Relaxed point defects in Hg2Zn2Cd5Te3Se6 (P1)

Each is one defect in a periodic cell, named by the atoms that it adds and removes. Nearby atoms may have rearranged, and its site needn't be the most stable one. Unless it was free, the lattice is the bulk crystal's, which may come from another functional.

One Cd vacancy (Cd19Hg8Se24Te12Zn8), relaxed in r2SCAN+rVV10:
71
Lattice="-0.0009 -5.2728 -11.127 -10.8948 7.1834 0.0023 4.3452 3.8031 -22.2388" pbc="T T T"
Se -0.016 2.456 -29.946
Cd -4.373 4.889 -29.053
Se -6.619 5.814 -28.218
Zn -0.043 1.108 -27.897
Te -2.206 1.73 -26.513
Te 2.016 1.856 -26.46
Hg -2.134 4.458 -25.906
Cd -6.518 4.572 -25.881
Se 2.171 -2.012 -24.545
Se -4.339 5.062 -24.438
Se -0.066 5.169 -24.374
Cd 2.174 0.594 -23.964
Cd -2.246 0.56 -23.93
Cd -4.324 7.659 -23.904
Se -0.031 1.352 -22.664
Se -4.374 1.268 -22.551
Se -6.517 8.405 -22.614
Zn -4.324 3.697 -22.422
Zn -0.001 3.787 -22.341
Hg 2.166 -2.868 -22.034
Te -2.194 4.386 -20.983
Te 2.083 4.518 -20.931
Te -6.311 4.389 -20.811
Cd -0.092 0.083 -20.336
Hg -2.11 7.1 -20.342
Cd -6.519 7.172 -20.274
Se 2.143 0.556 -18.99
Se -2.169 0.572 -18.774
Se -4.344 7.72 -18.842
Cd 2.148 3.144 -18.486
Cd -2.198 3.203 -18.411
Cd -6.513 2.934 -18.341
Se -8.724 3.81 -17.179
Se -4.375 3.981 -17.123
Se -0.006 3.955 -17.113
Zn -2.152 -0.794 -16.727
Zn -4.392 6.403 -16.742
Hg 2.16 -0.76 -16.647
Te -4.356 -0.205 -15.401
Te -0.113 -0.096 -15.185
Te -6.434 7.059 -15.195
Hg -4.208 2.521 -14.886
Cd -8.685 2.604 -14.834
Cd -0.038 2.692 -14.785
Se -0.064 -4.041 -13.59
Se -6.45 3.098 -13.485
Se -2.17 3.219 -13.309
Cd -4.435 -1.268 -12.778
Cd 0.031 -1.562 -12.74
Cd -6.509 5.623 -12.74
Se -2.185 -0.604 -11.532
Se -6.6 -0.444 -11.44
Zn -2.252 1.821 -11.307
Zn -6.576 2.038 -11.314
Hg -10.752 1.986 -11.173
Se -8.679 5.643 -11.133
Te -8.564 3.289 -10.022
Te -4.377 2.535 -9.906
Te -0.265 2.573 -9.728
Cd -2.153 -1.797 -9.121
Hg -4.435 5.228 -8.962
Se 0.185 -1.346 -8.085
Se -6.719 5.697 -7.817
Cd -4.373 1.287 -7.386
Cd -0.046 1.103 -7.273
Se -6.487 2.092 -5.976
Se -2.209 2.068 -6.033
Hg -0.013 -2.377 -5.735
Zn -6.524 4.577 -5.712
Te -8.597 5.107 -4.178
Cd -2.355 0.82 -3.708
